Relaxed structures: Fm-3m ErAs(100) on R-3m Ti8C5(01-12)

9 cells of ErAs(100) on 4 of Ti8C5(01-12), with [01-1] along [01-1-1]; the film is strained by +0.5% and −0.2% in the plane and +0.2% along its normal. The learned potential PET-MAD placed the film on the substrate, for up to three pairs of terminations. DFT then relaxed up to 6 Å on each side of the interface, with the rest of the substrate held and the rest of the film rigid, and the same atoms of each slab alone.

The interface (45 As, 60 C, 45 Er and 96 Ti atoms), relaxed in r2SCAN+rVV10:
246
Lattice="12.1482 0 0 0 12.234 0 0 0 38.4" pbc="T T F"
C 5.948 6.115 6.649
C 12.022 6.115 6.649
C 5.948 12.232 6.649
C 12.022 12.232 6.649
C 2.959 3.055 6.654
C 5.96 3.057 6.719
C 9.034 3.055 6.654
C 12.034 3.057 6.719
C 2.959 9.172 6.654
C 5.96 9.174 6.719
C 9.034 9.172 6.654
C 12.034 9.174 6.719
Ti 1.358 1.585 6.807
Ti 4.507 1.587 6.798
Ti 7.432 1.585 6.807
Ti 10.581 1.587 6.798
Ti 1.357 4.527 6.809
Ti 4.505 4.529 6.801
Ti 7.432 4.527 6.809
Ti 10.579 4.529 6.801
Ti 1.358 7.702 6.807
Ti 4.507 7.704 6.798
Ti 7.432 7.702 6.807
Ti 10.581 7.704 6.798
Ti 1.357 10.644 6.809
Ti 4.505 10.646 6.801
Ti 7.432 10.644 6.809
Ti 10.579 10.646 6.801
Ti 2.865 -0.001 8.895
Ti 6.046 0 8.884
Ti 8.939 -0.001 8.895
Ti 12.12 0 8.884
C 1.42 1.528 8.864
C 7.494 1.528 8.864
Ti 2.87 3.057 8.879
Ti 6.042 3.057 8.868
Ti 8.944 3.057 8.879
Ti 12.116 3.057 8.868
C 1.419 4.585 8.864
C 7.493 4.585 8.864
Ti 2.865 6.116 8.895
Ti 6.046 6.117 8.884
Ti 8.939 6.116 8.895
Ti 12.12 6.117 8.884
C 1.42 7.645 8.864
C 7.494 7.645 8.864
Ti 2.87 9.174 8.879
Ti 6.042 9.174 8.868
Ti 8.944 9.174 8.879
Ti 12.116 9.174 8.868
C 1.419 10.702 8.864
C 7.493 10.702 8.864
C 2.959 -0.001 11.01
C 9.033 -0.001 11.01
Ti 1.478 1.484 10.959
Ti 7.552 1.484 10.959
C 2.962 3.058 11.002
C 9.036 3.058 11.002
Ti 1.478 4.635 10.957
Ti 7.552 4.635 10.957
C 2.959 6.116 11.01
C 5.993 6.115 11.005
C 9.033 6.116 11.01
C 12.067 6.115 11.005
Ti 1.478 7.601 10.959
Ti 7.552 7.601 10.959
C 2.962 9.175 11.002
C 9.036 9.175 11.002
Ti 1.478 10.752 10.957
Ti 7.552 10.752 10.957
C 5.993 12.232 11.005
C 12.067 12.232 11.005
Ti 4.434 1.489 11.066
Ti 10.508 1.489 11.066
Ti 4.434 4.628 11.066
Ti 10.508 4.628 11.066
Ti 4.434 7.606 11.066
Ti 10.508 7.606 11.066
Ti 4.434 10.745 11.066
Ti 10.508 10.745 11.066
Ti 3.045 0.012 13.101
Ti 5.945 0.022 13.098
Ti 9.127 0.012 13.122
C 4.496 1.548 13.127
Ti 3.04 6.11 13.108
Ti 9.125 6.107 13.134
C 4.497 7.629 13.119
Ti 3.057 9.156 13.111
Ti 5.955 9.151 13.112
C 4.502 10.701 13.084
Ti 11.995 0.018 13.173
C 10.566 1.55 13.211
Ti 3.051 3.073 13.167
Ti 5.956 3.076 13.193
Ti 9.14 3.072 13.232
C 4.496 4.59 13.154
C 10.569 4.586 13.232
Ti 5.949 6.104 13.15
Ti 12.008 6.101 13.217
C 10.573 7.629 13.197
Ti 9.15 9.156 13.178
Ti 12.01 9.152 13.224
C 10.572 10.7 13.172
Ti 12.013 3.073 13.304
Ti 4.57 10.663 15.098
C 6.069 0.005 15.172
Ti 4.566 1.58 15.193
Ti 4.567 7.684 15.192
C 2.996 9.168 15.19
C 6.052 9.172 15.161
Ti 1.437 10.647 15.213
Ti 7.522 10.654 15.215
C 12.128 0.005 15.33
C 2.993 3.065 15.297
C 6.04 3.065 15.288
Ti 4.556 4.554 15.25
C 6.051 6.12 15.293
Ti 10.641 7.688 15.341
C 9.069 9.162 15.347
C 12.11 9.167 15.335
Ti 10.634 10.661 15.279
Ti 1.446 1.591 15.371
Ti 7.51 1.587 15.383
Ti 10.628 1.577 15.361
Ti 10.632 4.549 15.41
Ti 1.455 7.681 15.377
Ti 7.513 7.675 15.373
C 9.058 3.069 15.466
C 12.109 3.064 15.463
Ti 1.454 4.549 15.481
Ti 7.498 4.553 15.488
C 12.128 6.12 15.45
Ti 3.077 9.257 17.203
Ti 5.986 9.284 17.221
Ti 3.065 12.141 17.193
Ti 5.979 12.156 17.191
C 1.655 10.727 17.287
C 7.439 10.732 17.295
Ti 3.086 2.988 17.373
Ti 5.973 2.976 17.415
Ti 5.948 6.205 17.376
Ti 8.863 9.255 17.416
Ti 0.201 12.157 17.4
Ti 3.07 6.215 17.47
Ti 0.209 9.259 17.45
Ti 8.815 12.16 17.547
C 1.699 1.395 17.559
C 7.367 1.404 17.585
Ti 0.266 2.997 17.641
Ti 8.807 3.013 17.602
Ti 0.239 6.181 17.598
C 1.683 7.765 17.582
C 7.358 7.773 17.601
C 1.707 4.599 17.682
C 7.34 4.602 17.701
Ti 8.731 6.201 17.762
As 4.518 10.711 19.21
As 4.516 2.633 19.792
As 4.494 6.527 19.788
Er 6.696 8.463 20.046
As 0.417 10.693 19.974
As 8.625 10.697 19.983
Er 2.374 0.657 20.056
Er 6.648 0.665 20.079
Er 2.297 4.557 20.128
Er 6.705 4.566 20.121
Er 2.338 8.497 20.066
As 0.355 2.546 20.244
As 8.69 2.548 20.233
As 0.337 6.58 20.237
Er 10.603 0.485 20.311
As 8.7 6.566 20.279
Er 10.6 8.666 20.29
Er 10.6 4.551 20.361
As 2.517 0.486 22.895
As 6.517 0.488 22.9
Er 4.514 2.56 22.923
Er 4.516 6.593 22.922
As 2.514 8.659 22.898
As 6.518 8.66 22.893
As 10.592 0.481 23.033
Er 0.481 2.537 23.038
Er 8.557 2.54 23.033
As 2.501 4.575 22.974
As 6.532 4.575 22.971
Er 0.475 6.607 23.034
As 10.59 8.667 23.025
Er 0.483 10.689 22.979
Er 4.518 10.689 23.016
Er 8.553 10.689 22.98
As 10.592 4.571 23.077
Er 8.555 6.608 23.051
Er 2.493 0.496 25.835
Er 6.542 0.496 25.835
Er 10.592 0.496 25.835
As 0.468 2.535 25.835
As 4.518 2.535 25.835
As 8.567 2.535 25.835
Er 2.493 4.574 25.835
Er 6.542 4.574 25.835
Er 10.592 4.574 25.835
As 0.468 6.613 25.835
As 4.518 6.613 25.835
As 8.567 6.613 25.835
Er 2.493 8.652 25.835
Er 6.542 8.652 25.835
Er 10.592 8.652 25.835
As 0.468 10.691 25.835
As 4.518 10.691 25.835
As 8.567 10.691 25.835
As 2.489 0.498 28.724
As 6.539 0.498 28.724
As 10.588 0.498 28.724
As 2.489 4.576 28.724
As 6.539 4.576 28.724
As 10.588 4.576 28.724
As 2.489 8.654 28.724
As 6.539 8.654 28.724
As 10.588 8.654 28.724
Er 0.466 2.537 28.756
Er 4.516 2.537 28.756
Er 8.565 2.537 28.756
Er 0.466 6.615 28.756
Er 4.516 6.615 28.756
Er 8.565 6.615 28.756
Er 0.466 10.693 28.756
Er 4.516 10.693 28.756
Er 8.565 10.693 28.756
Er 2.49 0.5 31.558
Er 6.539 0.5 31.558
Er 10.588 0.5 31.558
Er 2.49 4.578 31.558
Er 6.539 4.578 31.558
Er 10.588 4.578 31.558
Er 2.49 8.656 31.558
Er 6.539 8.656 31.558
Er 10.588 8.656 31.558
As 0.466 2.538 31.705
As 4.516 2.538 31.705
As 8.565 2.538 31.705
As 0.466 6.617 31.705
As 4.516 6.617 31.705
As 8.565 6.617 31.705
As 0.466 10.695 31.705
As 4.516 10.695 31.705
As 8.565 10.695 31.705

The strained slab of Fm-3m ErAs(100) alone (45 As and 45 Er atoms), relaxed in r2SCAN+rVV10:
90
Lattice="12.1482 0 0 0 12.234 0 0 0 25.6" pbc="T T F"
As 0.466 2.535 7.015
As 4.516 2.535 7.015
As 8.565 2.535 7.015
As 0.466 6.613 7.015
As 4.516 6.613 7.015
As 8.565 6.613 7.015
As 0.466 10.691 7.015
As 4.516 10.691 7.015
As 8.565 10.691 7.015
Er 2.491 0.497 7.18
Er 6.54 0.497 7.18
Er 10.59 0.497 7.18
Er 2.491 4.575 7.18
Er 6.54 4.575 7.18
Er 10.59 4.575 7.18
Er 2.491 8.653 7.18
Er 6.54 8.652 7.18
Er 10.59 8.653 7.18
Er 0.466 2.535 9.925
Er 4.516 2.535 9.925
Er 8.565 2.535 9.925
Er 0.466 6.613 9.925
Er 4.516 6.613 9.925
Er 8.565 6.613 9.925
Er 0.466 10.691 9.925
Er 4.516 10.691 9.925
Er 8.565 10.691 9.925
As 2.491 0.496 9.957
As 6.54 0.496 9.957
As 10.59 0.496 9.957
As 2.491 4.574 9.957
As 6.54 4.574 9.957
As 10.59 4.574 9.957
As 2.491 8.652 9.957
As 6.54 8.652 9.957
As 10.59 8.652 9.957
Er 2.491 0.496 12.802
Er 6.541 0.496 12.802
Er 10.59 0.496 12.802
As 0.467 2.535 12.802
As 4.516 2.535 12.802
As 8.565 2.535 12.802
Er 2.491 4.574 12.802
Er 6.541 4.574 12.802
Er 10.59 4.574 12.802
As 0.467 6.613 12.802
As 4.516 6.613 12.802
As 8.565 6.613 12.802
Er 2.491 8.652 12.802
Er 6.541 8.652 12.802
Er 10.59 8.652 12.802
As 0.467 10.691 12.802
As 4.516 10.691 12.802
As 8.565 10.691 12.802
As 2.488 0.498 15.691
As 6.537 0.498 15.691
As 10.586 0.498 15.691
Er 0.465 2.537 15.724
Er 4.514 2.537 15.724
Er 8.563 2.537 15.724
As 2.488 4.576 15.691
As 6.537 4.576 15.691
As 10.586 4.576 15.691
Er 0.465 6.615 15.724
Er 4.514 6.615 15.724
Er 8.563 6.615 15.724
As 2.488 8.654 15.691
As 6.537 8.654 15.691
As 10.586 8.654 15.691
Er 0.465 10.693 15.724
Er 4.514 10.693 15.724
Er 8.563 10.693 15.724
Er 2.488 0.501 18.526
Er 6.537 0.501 18.526
Er 10.586 0.501 18.526
Er 2.488 4.579 18.526
Er 6.537 4.579 18.526
Er 10.586 4.579 18.526
Er 2.488 8.657 18.526
Er 6.537 8.657 18.526
Er 10.586 8.657 18.526
As 0.465 2.539 18.672
As 4.514 2.539 18.672
As 8.563 2.539 18.672
As 0.465 6.617 18.672
As 4.514 6.617 18.672
As 8.563 6.617 18.672
As 0.465 10.695 18.672
As 4.514 10.695 18.672
As 8.563 10.695 18.672

The interface (45 As, 60 C, 45 Er and 96 Ti atoms), relaxed in r2SCAN+rVV10:
246
Lattice="12.1482 0 0 0 12.234 0 0 0 38.4" pbc="T T F"
C 1.436 1.53 6.638
C 7.51 1.53 6.638
C 1.437 4.582 6.639
C 7.511 4.582 6.639
C 1.436 7.647 6.638
C 7.51 7.647 6.638
C 1.437 10.699 6.639
C 7.511 10.699 6.639
Ti 0.007 -0.001 6.846
Ti 6.081 -0.001 6.846
Ti 0.032 3.06 6.802
Ti 2.874 3.056 6.847
Ti 6.106 3.06 6.802
Ti 8.948 3.056 6.847
Ti 0.007 6.116 6.846
Ti 2.856 6.114 6.782
Ti 6.081 6.116 6.846
Ti 8.93 6.114 6.782
Ti 0.032 9.177 6.802
Ti 2.874 9.173 6.847
Ti 6.106 9.177 6.802
Ti 8.948 9.173 6.847
Ti 2.856 12.231 6.782
Ti 8.93 12.231 6.782
C 2.962 -0.001 8.852
C 9.036 -0.001 8.852
Ti 1.482 1.488 8.873
Ti 4.443 1.484 8.906
Ti 7.556 1.488 8.873
Ti 10.517 1.484 8.906
C 2.949 3.057 8.864
C 9.023 3.057 8.864
Ti 1.482 4.628 8.873
Ti 4.444 4.632 8.905
Ti 7.557 4.628 8.873
Ti 10.518 4.632 8.905
C 2.962 6.116 8.852
C 6.019 6.115 8.863
C 9.036 6.116 8.852
C 12.093 6.115 8.863
Ti 1.482 7.605 8.873
Ti 4.443 7.601 8.906
Ti 7.556 7.605 8.873
Ti 10.517 7.601 8.906
C 2.949 9.174 8.864
C 9.023 9.174 8.864
Ti 1.482 10.745 8.873
Ti 4.444 10.749 8.905
Ti 7.557 10.745 8.873
Ti 10.518 10.749 8.905
C 6.019 12.232 8.863
C 12.093 12.232 8.863
Ti 3.049 -0.001 10.952
Ti 5.929 -0.001 10.997
Ti 9.123 -0.001 10.952
Ti 12.003 -0.001 10.997
C 4.498 1.528 11.003
C 10.572 1.528 11.003
Ti 3.067 3.058 11.005
Ti 5.944 3.057 11.043
Ti 9.141 3.058 11.005
Ti 12.018 3.057 11.043
C 4.499 4.586 11.002
C 10.573 4.586 11.002
Ti 3.049 6.116 10.952
Ti 5.929 6.116 10.997
Ti 9.123 6.116 10.952
Ti 12.003 6.116 10.997
C 4.498 7.645 11.003
C 10.572 7.645 11.003
Ti 3.067 9.175 11.005
Ti 5.944 9.174 11.043
Ti 9.141 9.175 11.005
Ti 12.018 9.174 11.043
C 4.499 10.703 11.002
C 10.573 10.703 11.002
C 6.05 0.012 13.116
Ti 4.552 1.582 13.107
Ti 10.639 1.577 13.117
Ti 4.552 4.533 13.107
Ti 10.64 4.538 13.117
C 6.05 6.103 13.116
Ti 4.555 7.683 13.094
Ti 7.541 7.673 13.118
Ti 10.642 7.68 13.092
C 2.985 9.175 13.129
C 6.05 9.175 13.075
C 9.086 9.175 13.105
C 12.115 9.175 13.147
Ti 4.555 10.667 13.094
Ti 7.541 10.677 13.118
Ti 10.642 10.669 13.091
C 12.105 0.011 13.202
Ti 7.542 1.587 13.204
C 2.995 3.058 13.222
C 6.046 3.058 13.152
C 9.092 3.058 13.193
C 12.113 3.058 13.214
Ti 7.542 4.528 13.204
C 12.105 6.104 13.202
Ti 1.428 7.668 13.217
Ti 1.428 10.681 13.217
Ti 1.433 1.581 13.302
Ti 1.433 4.534 13.302
Ti 6.165 9.175 15.101
Ti 6.153 0.008 15.197
Ti 6.152 6.108 15.197
C 7.611 7.63 15.171
Ti 2.928 9.175 15.214
Ti 9.036 9.175 15.183
C 7.611 10.72 15.171
C 7.594 1.535 15.317
Ti 6.136 3.058 15.256
C 7.594 4.581 15.316
C 1.484 7.637 15.315
Ti 0.048 9.175 15.255
C 1.484 10.712 15.315
Ti 2.933 0.02 15.373
Ti 9.043 0.01 15.36
Ti 0.04 3.058 15.393
Ti 2.933 3.058 15.437
Ti 9.022 3.058 15.395
Ti 0.046 6.118 15.415
Ti 2.933 6.095 15.373
Ti 9.043 6.106 15.359
Ti 0.047 12.232 15.415
C 1.474 1.535 15.469
C 1.473 4.581 15.469
Ti 4.579 7.683 17.116
Ti 4.58 10.667 17.117
Ti 7.533 7.701 17.198
Ti 7.533 10.649 17.198
C 6.025 6.221 17.332
C 3.153 9.175 17.34
C 9.058 9.175 17.323
C 6.025 12.129 17.332
Ti 7.536 1.386 17.404
Ti 7.536 4.73 17.404
Ti 1.634 7.694 17.401
Ti 1.634 10.655 17.401
Ti 4.585 1.368 17.456
Ti 4.585 4.748 17.456
C 3.129 6.239 17.532
Ti 10.471 7.692 17.488
Ti 10.472 10.658 17.489
C 3.129 12.111 17.532
Ti 1.646 1.36 17.628
C 3.231 3.058 17.642
Ti 1.646 4.756 17.628
C 8.983 6.234 17.552
C 8.983 12.116 17.552
C 9.006 3.058 17.687
C 12.093 6.268 17.672
C 12.093 12.082 17.672
Ti 10.436 1.345 17.789
Ti 10.436 4.772 17.789
As 6.064 9.175 19.146
As 6.057 1.141 19.896
As 6.058 4.976 19.896
As 1.898 9.176 19.898
As 10.236 9.176 19.91
Er 3.892 7.005 20.001
Er 8.232 6.962 20.039
Er 3.892 11.346 20.002
Er 8.232 11.389 20.04
Er 3.9 3.059 20.122
Er 8.223 3.058 20.106
Er 0.008 6.994 20.129
Er 0.008 11.357 20.13
As 1.957 1.09 20.288
As 10.195 1.096 20.323
As 1.957 5.027 20.288
As 10.195 5.021 20.323
Er 0.021 3.059 20.366
Er 6.065 1.045 22.936
Er 6.065 5.073 22.936
As 4.065 7.159 22.866
As 8.072 7.155 22.879
Er 2 9.176 22.936
Er 10.143 9.176 22.938
As 4.065 11.193 22.866
As 8.072 11.196 22.879
Er 2.027 1.014 23.036
As 4.056 3.059 22.999
As 8.081 3.059 22.991
Er 2.027 5.104 23.036
As 12.142 7.148 22.999
Er 6.066 9.176 23.017
As 12.142 11.203 22.999
Er 10.115 1.018 23.056
As 12.146 3.059 23.087
Er 10.115 5.1 23.056
As 2.019 1.019 25.833
As 6.068 1.019 25.833
As 10.117 1.019 25.833
Er 4.043 3.058 25.833
Er 8.093 3.058 25.833
Er 12.142 3.058 25.833
As 2.019 5.097 25.833
As 6.068 5.097 25.833
As 10.117 5.097 25.833
Er 4.043 7.136 25.833
Er 8.093 7.136 25.833
Er 12.142 7.136 25.833
As 2.019 9.175 25.833
As 6.068 9.175 25.833
As 10.117 9.175 25.833
Er 4.043 11.214 25.833
Er 8.093 11.214 25.833
Er 12.142 11.214 25.833
As 4.04 3.061 28.722
As 8.089 3.061 28.722
As 12.139 3.061 28.722
As 4.04 7.138 28.722
As 8.089 7.138 28.722
As 12.139 7.138 28.722
As 4.04 11.216 28.722
As 8.089 11.216 28.722
As 12.139 11.216 28.722
Er 2.017 1.021 28.754
Er 6.066 1.021 28.754
Er 10.116 1.021 28.754
Er 2.017 5.099 28.754
Er 6.066 5.099 28.754
Er 10.116 5.099 28.754
Er 2.017 9.177 28.754
Er 6.066 9.177 28.754
Er 10.116 9.177 28.754
Er 4.04 3.063 31.556
Er 8.089 3.063 31.556
Er 12.139 3.063 31.556
Er 4.04 7.141 31.556
Er 8.089 7.141 31.556
Er 12.139 7.141 31.556
Er 4.04 11.219 31.556
Er 8.089 11.219 31.556
Er 12.139 11.219 31.556
As 2.017 1.023 31.703
As 6.066 1.023 31.703
As 10.116 1.023 31.703
As 2.017 5.101 31.703
As 6.066 5.101 31.703
As 10.116 5.101 31.703
As 2.017 9.179 31.703
As 6.066 9.179 31.703
As 10.116 9.179 31.703
